Relaxed structures: Fm-3m ScN(100) on P63mc AlN(10-10)

3 cells of ScN(100) on 2 of AlN(10-10), with [011] along [1-210]; the film is strained by +4.1% and −2.6% in the plane and −0.1% along its normal. The learned potential PET-MAD placed the film on the substrate, for up to three pairs of terminations. DFT then relaxed up to 6 Å on each side of the interface, with the rest of the substrate held and the rest of the film rigid, and the same atoms of each slab alone.

The strained slab of Fm-3m ScN(100) alone (30 N and 30 Sc atoms), relaxed in r2SCAN+rVV10:
60
Lattice="3.1016 0 0 0 9.9436 0 0 0 33.6" pbc="T T F"
Sc 0.004 1.545 6.782
N 1.554 3.203 6.774
Sc 0.004 4.859 6.782
N 1.554 6.517 6.774
Sc 0.004 8.174 6.782
N 1.554 9.832 6.774
N 0.004 1.545 8.942
Sc 1.554 3.202 8.949
N 0.004 4.86 8.942
Sc 1.554 6.517 8.949
N 0.004 8.174 8.942
Sc 1.554 9.831 8.949
Sc 0.004 1.545 11.183
N 1.554 3.203 11.183
Sc 0.004 4.859 11.183
N 1.554 6.517 11.183
Sc 0.004 8.174 11.183
N 1.554 9.832 11.183
N 0.004 1.545 13.408
Sc 1.554 3.202 13.408
N 0.004 4.86 13.408
Sc 1.554 6.517 13.408
N 0.004 8.174 13.408
Sc 1.554 9.832 13.408
Sc 0.004 1.545 15.656
N 1.554 3.202 15.656
Sc 0.004 4.86 15.656
N 1.554 6.517 15.656
Sc 0.004 8.174 15.656
N 1.554 9.832 15.656
N 0.004 1.545 17.904
Sc 1.554 3.202 17.904
N 0.004 4.86 17.904
Sc 1.554 6.517 17.904
N 0.004 8.174 17.904
Sc 1.554 9.832 17.904
Sc 0.004 1.545 20.153
N 1.554 3.202 20.153
Sc 0.004 4.86 20.153
N 1.554 6.517 20.153
Sc 0.004 8.174 20.153
N 1.554 9.832 20.153
N 0.004 1.545 22.401
Sc 1.554 3.202 22.401
N 0.004 4.86 22.401
Sc 1.554 6.517 22.401
N 0.004 8.174 22.401
Sc 1.554 9.832 22.401
Sc 0.007 1.546 24.613
N 1.552 3.201 24.628
Sc 0.007 4.86 24.613
N 1.552 6.516 24.628
Sc 0.007 8.175 24.613
N 1.552 9.83 24.628
N 0.003 1.543 26.803
Sc 1.555 3.201 26.773
N 0.003 4.858 26.803
Sc 1.555 6.516 26.773
N 0.003 8.172 26.803
Sc 1.555 9.83 26.773
